Relaxed surfaces of Mg (Pm-3n)

Miller indices refer to the conventional cell with roughly a = 5.7 Å. A slab's termination, or an adsorbate's site, needn't be the most stable one. Unless it was free, the lattice is the bulk crystal's, which may come from another functional.

A (210) slab (Mg80), relaxed in r2SCAN+rVV10:
80
Lattice="11.3289 0 0 0 12.6661 0 0 0 26.9861" pbc="T T F"
Mg 0 12.654 7.354
Mg 0 5.324 7.92
Mg 5.664 5.302 7.926
Mg 2.83 3.745 8.241
Mg 8.499 3.745 8.241
Mg 2.914 0.347 8.309
Mg 8.415 0.347 8.309
Mg 2.832 6.812 8.329
Mg 8.497 6.812 8.329
Mg 4.253 10.11 8.711
Mg 7.076 10.11 8.711
Mg 1.42 10.195 8.657
Mg 9.908 10.195 8.657
Mg 5.664 2.602 9.021
Mg 0 2.626 9.056
Mg 5.664 7.634 9.706
Mg 0 7.677 9.683
Mg 5.664 0.007 10.28
Mg 0 0.079 10.459
Mg 2.843 1.904 10.818
Mg 8.486 1.904 10.818
Mg 1.42 5.093 10.922
Mg 4.245 5.064 10.933
Mg 7.084 5.064 10.933
Mg 9.909 5.093 10.922
Mg 2.824 8.206 10.944
Mg 8.505 8.206 10.944
Mg 2.833 11.43 11.066
Mg 8.495 11.43 11.066
Mg 0 10.17 11.67
Mg 5.664 10.17 11.675
Mg 5.664 2.526 12.162
Mg 0 2.58 12.197
Mg 0 7.621 12.896
Mg 5.664 7.603 12.891
Mg 2.85 3.189 13.432
Mg 8.479 3.189 13.432
Mg 1.412 0.012 13.496
Mg 9.917 0.012 13.496
Mg 2.832 6.333 13.493
Mg 8.497 6.333 13.493
Mg 4.252 12.654 13.49
Mg 7.076 12.654 13.49
Mg 2.814 9.477 13.554
Mg 8.514 9.477 13.554
Mg 5.664 5.046 14.09
Mg 0 5.063 14.095
Mg 0 10.141 14.824
Mg 5.664 10.086 14.789
Mg 0 2.496 15.311
Mg 5.664 2.496 15.316
Mg 2.831 1.236 15.92
Mg 8.498 1.236 15.92
Mg 2.84 4.46 16.042
Mg 8.489 4.46 16.042
Mg 1.42 7.602 16.053
Mg 4.245 7.573 16.064
Mg 7.084 7.573 16.064
Mg 9.909 7.602 16.053
Mg 2.821 10.762 16.168
Mg 8.508 10.762 16.168
Mg 5.664 12.587 16.528
Mg 0 12.659 16.706
Mg 0 5.032 17.281
Mg 5.664 4.99 17.303
Mg 5.664 10.04 17.931
Mg 0 10.065 17.965
Mg 4.244 2.471 18.329
Mg 7.085 2.471 18.329
Mg 1.412 2.556 18.275
Mg 9.917 2.556 18.275
Mg 2.832 5.854 18.657
Mg 8.496 5.854 18.657
Mg 2.834 8.921 18.745
Mg 8.495 8.921 18.745
Mg 2.751 12.319 18.677
Mg 8.578 12.319 18.677
Mg 5.664 7.342 19.066
Mg 0 7.364 19.06
Mg 5.664 0.012 19.633

A (211) slab (Mg40), relaxed in r2SCAN+rVV10:
40
Lattice="8.0107 0 0 0 9.8111 0 0 0 24.7262" pbc="T T F"
Mg 1.35 2.758 7.358
Mg 6.661 7.664 7.358
Mg 4.122 1.509 7.605
Mg 6.178 3.879 7.59
Mg 3.889 6.414 7.605
Mg 1.833 8.785 7.59
Mg 7.17 0.915 8.329
Mg 0.841 5.821 8.329
Mg 2.981 4.188 9.533
Mg 5.03 9.093 9.533
Mg 2.071 0.797 9.94
Mg 5.94 5.703 9.94
Mg 0.018 3.315 10.082
Mg 7.993 8.221 10.082
Mg 5.008 2.466 10.585
Mg 3.003 7.372 10.585
Mg 7.003 0.836 11.807
Mg 1.007 5.742 11.807
Mg 4.005 0 12.363
Mg 2.029 2.453 12.363
Mg 4.005 4.906 12.363
Mg 5.981 7.358 12.363
Mg 7.003 4.069 12.919
Mg 1.007 8.975 12.919
Mg 5.008 2.439 14.141
Mg 3.003 7.345 14.141
Mg 0.018 1.59 14.644
Mg 7.993 6.496 14.644
Mg 2.071 4.108 14.786
Mg 5.94 9.014 14.786
Mg 2.981 0.718 15.193
Mg 5.03 5.623 15.193
Mg 7.17 3.99 16.397
Mg 0.841 8.896 16.397
Mg 6.178 1.027 17.137
Mg 4.122 3.397 17.121
Mg 1.833 5.932 17.137
Mg 3.889 8.302 17.121
Mg 1.35 2.148 17.368
Mg 6.661 7.053 17.368

A (110) slab (Mg24), relaxed in r2SCAN+rVV10 with the first 8 atoms held:
24
Lattice="5.6644 0 0 0 8.0107 0 0 0 25.3347" pbc="T T F"
Mg 1.416 2.003 11.165
Mg 4.248 2.003 11.165
Mg 0 5.007 12.167
Mg 2.832 7.009 12.167
Mg 0 0 13.168
Mg 2.832 4.005 13.168
Mg 2.832 1.001 14.169
Mg 0 3.004 14.169
Mg 1.416 6.008 7.479
Mg 4.248 6.008 7.479
Mg 0 1.121 8.072
Mg 2.832 2.884 8.072
Mg 2.832 0.061 9.146
Mg 0 3.944 9.146
Mg 2.832 4.924 10.183
Mg 0 7.092 10.183
Mg 1.416 6.008 15.153
Mg 4.248 6.008 15.153
Mg 0 0.888 16.141
Mg 2.832 3.117 16.141
Mg 2.832 0.155 17.247
Mg 0 3.851 17.247
Mg 2.832 5.311 18.062
Mg 0 6.705 18.062

A (221) slab (Mg96), relaxed in r2SCAN+rVV10:
96
Lattice="12.6661 0 0 -5.0664 15.1993 0 0 0 25.6489" pbc="T T F"
Mg 3.752 14.195 7.221
Mg 1.238 12.448 7.327
Mg 10.805 1.536 7.597
Mg -1.524 13.987 7.84
Mg 10.665 4.667 7.875
Mg 0.845 6.374 7.919
Mg 4.393 10.737 8.022
Mg -1.674 10.742 8.145
Mg 7.538 10.977 8.055
Mg 7.911 3.067 8.222
Mg 0.773 3.211 8.162
Mg 3.445 7.624 8.681
Mg 1.08 15.19 8.69
Mg 8.371 6.479 8.805
Mg 1.209 9.848 8.832
Mg 1.191 0.398 8.949
Mg 3.831 2.385 8.874
Mg -1.519 7.756 9.002
Mg 6.214 13.976 8.986
Mg 6.08 8.486 9.585
Mg 8.773 0.64 9.837
Mg 5.827 4.991 9.774
Mg 2.67 4.991 9.942
Mg -3.216 12.555 9.912
Mg 3.191 12.637 9.953
Mg -0.022 12.529 10.125
Mg 8.766 9.304 10.339
Mg -0.32 4.896 10.358
Mg 11.337 1.781 10.62
Mg 6.346 2.148 10.844
Mg 6.205 11.66 10.81
Mg 3.784 0.196 10.878
Mg 9.09 4.232 10.863
Mg 1.115 7.792 10.93
Mg 3.596 9.728 10.948
Mg 1.333 2.476 11.411
Mg -1.32 9.972 11.402
Mg 4.459 6.732 11.82
Mg 7.605 6.822 11.807
Mg -4.459 14.367 11.81
Mg -1.872 6.714 11.929
Mg 1.856 14.265 11.932
Mg 5.068 14.336 11.968
Mg 3.876 3.375 12.347
Mg 1.133 10.924 12.525
Mg 8.785 11.39 12.651
Mg 8.888 1.971 12.796
Mg 6.163 9.51 12.752
Mg 1.437 5.69 12.896
Mg -1.289 13.228 12.853
Mg -1.186 3.81 12.998
Mg 6.466 4.275 13.124
Mg 3.724 11.824 13.302
Mg 2.532 0.863 13.681
Mg 5.744 0.935 13.717
Mg 9.471 8.486 13.72
Mg 12.059 0.832 13.839
Mg -0.005 8.377 13.842
Mg 3.141 8.467 13.828
Mg 8.92 5.228 14.246
Mg 6.266 12.723 14.238
Mg 4.003 5.471 14.701
Mg 6.485 7.408 14.719
Mg 1.395 3.539 14.839
Mg -1.49 10.968 14.786
Mg 1.254 13.052 14.805
Mg 3.815 15.003 14.771
Mg -3.737 13.418 15.029
Mg -1.166 5.896 15.31
Mg 7.92 10.303 15.29
Mg 7.622 2.67 15.524
Mg 4.408 2.562 15.696
Mg 10.816 2.644 15.737
Mg 4.93 10.208 15.707
Mg -1.173 14.559 15.812
Mg 1.773 10.208 15.875
Mg 1.52 6.713 16.064
Mg 9.118 7.443 16.647
Mg 1.386 1.223 16.663
Mg 6.409 14.801 16.7
Mg 6.391 5.351 16.817
Mg -0.771 8.721 16.844
Mg 3.769 12.815 16.775
Mg 6.519 0.009 16.958
Mg 4.154 7.575 16.968
Mg -0.312 12.132 17.427
Mg 9.274 4.457 17.504
Mg 6.827 11.988 17.487
Mg 0.062 4.222 17.594
Mg 3.206 4.462 17.627
Mg 6.755 8.825 17.73
Mg 9.124 1.212 17.808
Mg -3.065 10.533 17.774
Mg -3.205 13.663 18.052
Mg 6.361 2.752 18.322
Mg 3.848 1.004 18.428

A (210) slab (Mg40), relaxed in r2SCAN+rVV10 with the first 16 atoms held:
40
Lattice="5.6644 0 0 0 12.6661 0 0 0 26.3528" pbc="T T F"
Mg 0 5.066 10.96
Mg 0 10.133 11.593
Mg 0 2.533 12.226
Mg 2.832 1.267 12.86
Mg 2.832 4.433 12.86
Mg 1.416 7.6 12.86
Mg 4.248 7.6 12.86
Mg 2.832 10.766 12.86
Mg 0 0 13.493
Mg 0 5.066 14.126
Mg 0 10.133 14.76
Mg 1.416 2.533 15.393
Mg 4.248 2.533 15.393
Mg 2.832 5.7 15.393
Mg 2.832 8.866 15.393
Mg 2.832 12.033 15.393
Mg 0 0.216 7.271
Mg 2.832 11.324 7.619
Mg 2.832 1.723 7.674
Mg 2.832 7.945 7.74
Mg 1.42 5.099 8.031
Mg 4.245 5.099 8.031
Mg 0 10.216 8.433
Mg 0 2.581 9.005
Mg 0 7.625 9.685
Mg 2.832 9.509 10.221
Mg 1.418 0.005 10.297
Mg 4.247 0.005 10.297
Mg 2.832 3.118 10.282
Mg 2.832 6.361 10.434
Mg 0 7.536 15.902
Mg 0 12.637 16.664
Mg 0 5.022 17.312
Mg 1.413 10.144 17.745
Mg 4.252 10.144 17.745
Mg 2.832 0.798 18.009
Mg 2.832 3.86 18.049
Mg 2.832 7.173 18.019
Mg 0 2.31 18.411
Mg 0 7.696 19.021

A (320) slab (Mg56), relaxed in r2SCAN+rVV10 with the first 19 atoms held:
56
Lattice="5.6644 0 0 0 20.4234 0 0 0 25.3172" pbc="T T F"
Mg 2.832 2.357 10.695
Mg 2.832 19.638 11.088
Mg 2.832 16.496 11.48
Mg 0 3.142 11.873
Mg 0 8.248 11.873
Mg 1.416 13.354 11.873
Mg 4.248 13.354 11.873
Mg 0 18.46 11.873
Mg 2.832 10.212 12.266
Mg 2.832 7.07 12.659
Mg 2.832 3.928 13.051
Mg 1.416 0.786 13.444
Mg 4.248 0.786 13.444
Mg 0 5.891 13.444
Mg 0 10.997 13.444
Mg 0 16.103 13.444
Mg 2.832 18.067 13.837
Mg 2.832 14.925 14.23
Mg 2.832 11.783 14.622
Mg 0 5.353 7.333
Mg 0 20.351 7.334
Mg 2.832 6.709 7.6
Mg 2.832 3.742 7.823
Mg 2.832 0.544 8.281
Mg 0 2.778 8.726
Mg 0 7.994 8.675
Mg 0 13.204 8.812
Mg 1.412 18.076 8.91
Mg 4.252 18.076 8.91
Mg 2.832 14.763 9.057
Mg 2.832 11.721 9.383
Mg 2.832 8.543 9.887
Mg 1.418 5.476 10.308
Mg 4.247 5.476 10.308
Mg 0 10.703 10.326
Mg 0 15.735 10.301
Mg 0 0.459 10.409
Mg 0 3.445 14.993
Mg 1.419 8.65 15.019
Mg 4.245 8.65 15.019
Mg 0 13.731 15.013
Mg 0 18.874 15.122
Mg 2.832 5.56 15.416
Mg 2.832 2.263 15.826
Mg 2.832 19.712 16.342
Mg 1.418 16.481 16.398
Mg 4.246 16.481 16.398
Mg 0 6.273 16.566
Mg 0 11.331 16.58
Mg 0 1.032 16.714
Mg 2.832 13.6 16.987
Mg 2.832 10.325 17.487
Mg 2.832 7.264 17.816
Mg 1.416 3.959 17.879
Mg 4.249 3.959 17.879
Mg 0 8.814 18.029

A (311) slab (Mg96), relaxed in r2SCAN+rVV10:
96
Lattice="13.875 0 0 -4.625 15.3394 0 0 0 24.5673" pbc="T T F"
Mg 6.99 14.441 7.339
Mg 9.823 13.434 7.61
Mg 11.882 5.787 7.665
Mg 7.185 11.361 7.716
Mg 9.464 3.584 7.759
Mg 1.898 6.17 7.914
Mg 2.314 0.857 8.037
Mg -0.077 8.484 8.041
Mg -0.441 13.833 7.952
Mg 3.829 3.594 8.284
Mg 1.493 11.19 8.333
Mg 6.996 5.013 8.53
Mg 4.683 12.743 8.514
Mg 6.762 1.983 8.617
Mg 0.704 3.522 8.624
Mg 4.528 9.682 8.601
Mg -1.621 11.176 8.647
Mg 9.605 0.688 9.036
Mg 7.355 8.357 8.968
Mg 13.408 0.898 9.332
Mg 11.027 8.583 9.299
Mg 4.681 6.57 9.364
Mg 2.334 14.201 9.445
Mg 11.681 3.438 9.678
Mg 9.363 11.144 9.687
Mg 9.794 6.077 10.039
Mg -0.492 6.133 10.167
Mg 2.371 8.1 10.229
Mg -2.815 13.843 10.238
Mg 4.665 0.378 10.315
Mg 7.631 13.765 10.295
Mg 2.38 4.983 10.761
Mg 6.386 11.268 10.841
Mg 0.041 12.606 10.8
Mg 5.217 3.589 10.926
Mg 8.716 3.58 10.895
Mg 2.938 11.267 10.919
Mg 2.354 1.826 11.07
Mg 0.018 9.452 11.057
Mg 6.948 6.198 11.368
Mg 4.651 13.879 11.409
Mg 8.642 8.813 11.631
Mg 7.461 1.177 11.7
Mg 10.971 1.159 11.681
Mg 5.158 8.857 11.685
Mg 0.04 3.19 11.916
Mg -2.317 10.791 11.896
Mg 11.523 7.61 12.221
Mg 0.039 0.06 12.347
Mg 11.523 4.48 12.651
Mg 9.254 12.218 12.671
Mg 0.592 6.511 12.886
Mg 4.101 6.493 12.868
Mg -1.704 14.196 12.936
Mg 1.78 14.152 12.882
Mg 4.615 1.472 13.2
Mg 2.286 9.13 13.158
Mg 9.208 5.843 13.497
Mg 6.919 13.557 13.511
Mg 6.345 4.081 13.642
Mg 4 11.742 13.648
Mg 2.847 4.089 13.672
Mg 0.552 11.741 13.726
Mg 9.182 2.687 13.806
Mg 6.896 10.403 13.768
Mg 6.898 7.292 14.253
Mg -0.694 9.244 14.273
Mg 9.752 9.166 14.329
Mg 4.566 14.909 14.339
Mg 12.055 1.536 14.401
Mg 1.769 1.592 14.529
Mg -0.119 4.232 14.889
Mg -2.425 11.865 14.88
Mg 4.603 8.808 15.122
Mg 6.882 1.099 15.203
Mg -1.846 6.771 15.235
Mg -4.089 14.426 15.269
Mg 1.958 6.981 15.531
Mg -0.417 14.652 15.599
Mg 10.859 4.147 15.943
Mg 8.559 11.834 15.92
Mg 4.566 2.656 16.038
Mg 4.8 5.687 15.95
Mg 2.409 13.327 15.966
Mg 2.255 10.266 16.053
Mg 5.444 11.819 16.234
Mg 7.734 4.076 16.284
Mg 9.249 6.813 16.53
Mg 7.015 14.525 16.527
Mg 7.379 9.176 16.616
Mg 9.665 1.5 16.654
Mg 2.098 4.085 16.808
Mg -0.319 1.882 16.903
Mg -0.247 11.648 16.851
Mg -2.885 9.575 16.957
Mg -0.053 8.568 17.228

A (110) slab (Mg48), relaxed in r2SCAN+rVV10:
48
Lattice="5.6644 0 0 0 16.0214 0 0 0 26.3361" pbc="T T F"
Mg 1.417 14.002 7.464
Mg 4.247 14.002 7.464
Mg 0 1.147 8.122
Mg 2.832 10.886 8.08
Mg 2.832 2.714 8.207
Mg 0 9.299 8.183
Mg 0 4.064 9.006
Mg 2.832 7.98 9.017
Mg 0 12.023 9.237
Mg 2.832 15.992 9.233
Mg 2.832 4.927 10.118
Mg 0 7.132 10.13
Mg 2.832 12.905 10.215
Mg 0 15.087 10.203
Mg 1.414 2.012 11.157
Mg 4.25 2.012 11.157
Mg 1.418 10.01 11.191
Mg 4.246 10.01 11.191
Mg 0 5.016 12.067
Mg 2.832 7.043 12.092
Mg 0 13.022 12.23
Mg 2.832 14.96 12.219
Mg 2.832 4.042 13.125
Mg 0 0 13.168
Mg 0 8.011 13.168
Mg 2.832 11.98 13.211
Mg 2.832 1.062 14.118
Mg 0 2.999 14.106
Mg 2.832 8.978 14.244
Mg 0 11.005 14.269
Mg 1.418 6.012 15.145
Mg 4.246 6.012 15.145
Mg 1.414 14.01 15.179
Mg 4.25 14.01 15.179
Mg 0 0.935 16.133
Mg 2.832 3.116 16.121
Mg 0 8.889 16.206
Mg 2.832 11.094 16.218
Mg 2.832 0.029 17.103
Mg 0 3.998 17.099
Mg 2.832 8.041 17.319
Mg 0 11.958 17.33
Mg 2.832 13.307 18.129
Mg 0 6.723 18.154
Mg 0 14.875 18.214
Mg 2.832 5.135 18.256
Mg 1.417 2.02 18.872
Mg 4.247 2.02 18.872

A (310) slab (Mg48), relaxed in r2SCAN+rVV10 with the first 18 atoms held:
48
Lattice="5.6644 0 0 0 17.9125 0 0 0 25.0675" pbc="T T F"
Mg 0 4.03 10.743
Mg 2.832 8.508 10.743
Mg 1.416 11.643 11.19
Mg 4.248 11.643 11.19
Mg 0 1.343 11.638
Mg 2.832 14.778 11.638
Mg 2.832 0 12.086
Mg 0 8.956 12.086
Mg 2.832 3.135 12.534
Mg 0 16.569 12.534
Mg 1.416 6.269 12.982
Mg 4.248 6.269 12.982
Mg 2.832 9.404 13.429
Mg 0 13.882 13.429
Mg 0 3.583 13.877
Mg 2.832 12.539 13.877
Mg 0 11.195 14.325
Mg 2.832 15.673 14.325
Mg 2.832 1.191 7.224
Mg 1.422 4.364 7.87
Mg 4.243 4.364 7.87
Mg 2.832 7.326 8.02
Mg 0 12.3 8.22
Mg 0 1.692 8.4
Mg 2.832 10.69 8.375
Mg 2.832 13.743 8.834
Mg 0 9.481 8.997
Mg 1.422 17.043 9.474
Mg 4.242 17.043 9.474
Mg 0 6.728 9.824
Mg 2.832 2.202 9.862
Mg 0 14.403 10.28
Mg 2.832 5.37 10.404
Mg 1.415 0.832 14.746
Mg 4.249 0.832 14.746
Mg 0 8.49 15.208
Mg 2.832 4.062 15.514
Mg 0 16.049 15.656
Mg 2.832 7.256 15.774
Mg 0 5.723 15.932
Mg 2.832 10.495 16.244
Mg 1.415 13.449 16.412
Mg 4.249 13.449 16.412
Mg 0 2.889 16.827
Mg 2.832 16.511 17.171
Mg 0 10.822 17.377
Mg 2.832 1.596 17.527
Mg 0 0.138 17.769

A (221) slab (Mg48), relaxed in r2SCAN+rVV10 with the first 20 atoms held:
48
Lattice="8.0107 0 0 4.0054 12.0161 0 0 0 25.1768" pbc="T T F"
Mg 10.013 11.349 10.464
Mg 9.012 3.672 10.936
Mg 8.011 6.676 10.936
Mg 7.009 9.68 10.936
Mg 6.008 2.003 11.408
Mg 1.001 0.334 11.88
Mg 3.004 6.342 11.88
Mg 4.005 9.346 11.88
Mg 6.008 4.673 12.352
Mg 4.005 0 12.824
Mg 3.004 3.004 12.824
Mg 9.012 9.012 12.824
Mg 6.008 7.343 13.296
Mg 8.011 2.67 13.769
Mg 9.012 5.674 13.769
Mg 11.015 11.682 13.769
Mg 6.008 10.013 14.241
Mg 5.007 2.336 14.713
Mg 4.005 5.34 14.713
Mg 3.004 8.345 14.713
Mg 3.94 8.136 7.132
Mg 4.627 5.198 7.261
Mg 10.621 11.032 7.301
Mg 2.259 2.996 7.863
Mg 5.265 1.814 8.049
Mg 7.239 7.723 8.026
Mg 7.765 10.84 8.058
Mg 1.962 5.869 8.658
Mg 7.036 4.412 8.874
Mg 8.087 1.274 9.006
Mg 4.849 10.304 9.073
Mg 9.964 8.652 9.527
Mg 4.1 4.033 10.045
Mg 5.064 7.061 9.952
Mg 3.144 1.052 10.068
Mg 1.975 0.69 15.172
Mg 8.893 10.984 15.585
Mg 7.951 7.963 15.672
Mg 6.942 4.926 15.764
Mg 1.905 3.448 16.066
Mg 7.202 1.722 16.648
Mg 3.962 10.719 16.595
Mg 5.082 7.571 16.755
Mg 2.114 6.243 16.96
Mg 4.566 4.139 17.442
Mg 3.973 1.148 17.538
Mg 6.754 10.204 17.463
Mg 9.792 9.077 17.798

A (310) slab (Mg96), relaxed in r2SCAN+rVV10 with the first 36 atoms held:
96
Lattice="5.6644 0 0 0 35.825 0 0 0 25.0675" pbc="T T F"
Mg 1.416 4.478 10.743
Mg 4.248 4.478 10.743
Mg 1.416 22.391 10.743
Mg 4.248 22.391 10.743
Mg 2.832 7.613 11.19
Mg 0 12.091 11.19
Mg 2.832 25.525 11.19
Mg 0 30.003 11.19
Mg 0 1.791 11.638
Mg 2.832 10.748 11.638
Mg 0 19.704 11.638
Mg 2.832 28.66 11.638
Mg 0 9.404 12.086
Mg 2.832 13.882 12.086
Mg 0 27.317 12.086
Mg 2.832 31.795 12.086
Mg 1.416 17.017 12.534
Mg 4.248 17.017 12.534
Mg 1.416 34.929 12.534
Mg 4.248 34.929 12.534
Mg 2.832 2.239 12.982
Mg 0 6.717 12.982
Mg 2.832 20.152 12.982
Mg 0 24.63 12.982
Mg 2.832 5.374 13.429
Mg 0 14.33 13.429
Mg 2.832 23.286 13.429
Mg 0 32.243 13.429
Mg 0 4.03 13.877
Mg 2.832 8.508 13.877
Mg 0 21.943 13.877
Mg 2.832 26.421 13.877
Mg 1.416 11.643 14.325
Mg 4.248 11.643 14.325
Mg 1.416 29.556 14.325
Mg 4.248 29.556 14.325
Mg 2.832 0.161 7.523
Mg 1.407 33.141 7.487
Mg 4.257 33.141 7.487
Mg 2.832 18.425 7.57
Mg 0 5.14 7.756
Mg 0 23.094 7.773
Mg 2.832 3.557 7.899
Mg 2.832 21.566 7.932
Mg 0 30.402 8.033
Mg 0 12.435 8.147
Mg 2.832 6.59 8.39
Mg 2.832 24.567 8.387
Mg 0 2.332 8.538
Mg 0 20.279 8.532
Mg 1.413 9.812 9.11
Mg 4.251 9.812 9.11
Mg 1.41 27.772 9.102
Mg 4.255 27.772 9.102
Mg 2.832 30.771 9.209
Mg 2.832 12.776 9.266
Mg 0 17.526 9.428
Mg 0 35.411 9.41
Mg 2.832 16.04 9.677
Mg 0 7.199 9.843
Mg 0 25.147 9.862
Mg 2.832 34.053 9.981
Mg 2.832 1.382 10.188
Mg 0 14.792 10.321
Mg 2.832 19.253 10.266
Mg 0 32.724 10.378
Mg 0 1.33 14.746
Mg 0 19.222 14.689
Mg 2.832 32.694 14.801
Mg 2.832 14.74 14.879
Mg 2.832 17.894 15.086
Mg 0 8.923 15.225
Mg 0 26.8 15.205
Mg 2.832 0.082 15.391
Mg 0 34.42 15.64
Mg 0 16.535 15.657
Mg 2.832 3.345 15.801
Mg 2.832 21.175 15.858
Mg 1.413 6.31 15.957
Mg 4.251 6.31 15.957
Mg 1.41 24.174 15.966
Mg 4.255 24.174 15.966
Mg 0 13.789 16.529
Mg 0 31.668 16.536
Mg 2.832 9.531 16.677
Mg 2.832 27.379 16.68
Mg 0 3.687 16.921
Mg 0 21.544 17.035
Mg 2.832 30.38 17.135
Mg 2.832 12.565 17.168
Mg 0 10.981 17.312
Mg 0 28.853 17.295
Mg 2.832 15.96 17.544
Mg 2.832 33.522 17.497
Mg 1.407 18.805 17.58
Mg 4.257 18.805 17.58

A (311) slab (Mg48), relaxed in r2SCAN+rVV10 with the first 20 atoms held:
48
Lattice="8.0107 0 0 4.0054 13.2843 0 0 0 24.1404" pbc="T T F"
Mg 2.003 1.208 10.149
Mg 9.012 4.529 10.149
Mg 5.007 11.171 10.149
Mg 4.005 3.623 10.576
Mg 7.009 2.717 11.003
Mg 6.008 6.038 11.003
Mg 7.009 9.359 11.003
Mg 4.005 8.454 11.43
Mg 5.007 0.906 11.857
Mg 9.012 7.548 11.857
Mg 10.013 10.869 11.857
Mg 0 0 12.284
Mg 2.003 2.415 12.711
Mg 3.004 5.736 12.711
Mg 7.009 12.379 12.711
Mg 8.011 4.831 13.138
Mg 5.007 3.925 13.565
Mg 6.008 7.246 13.565
Mg 5.007 10.567 13.565
Mg 8.011 9.661 13.992
Mg 4.238 10.821 7.222
Mg 6.078 13.197 7.521
Mg 7.255 10.12 7.733
Mg 2.692 3.525 7.819
Mg 7.9 2.338 7.972
Mg 5.812 4.676 8.309
Mg 4.881 1.608 8.508
Mg 5.189 8.164 8.557
Mg 8.062 7.136 8.729
Mg 10.12 9.506 9.096
Mg 10.999 13.004 9.28
Mg 3.075 6.36 9.391
Mg 8.067 12.13 9.725
Mg 7.035 2.123 14.412
Mg 3.058 8.677 14.373
Mg 10.058 12.049 14.5
Mg 3.967 1.142 14.848
Mg 1.052 0.232 15.216
Mg 8.941 6.901 15.178
Mg 1.883 3.771 15.448
Mg 3.959 6.104 15.855
Mg 6.824 5.077 15.963
Mg 7.174 11.665 16.065
Mg 6.206 8.6 16.249
Mg 4.135 10.952 16.608
Mg 9.375 9.672 16.717
Mg 4.722 3.194 16.772
Mg 6.204 0.396 16.938
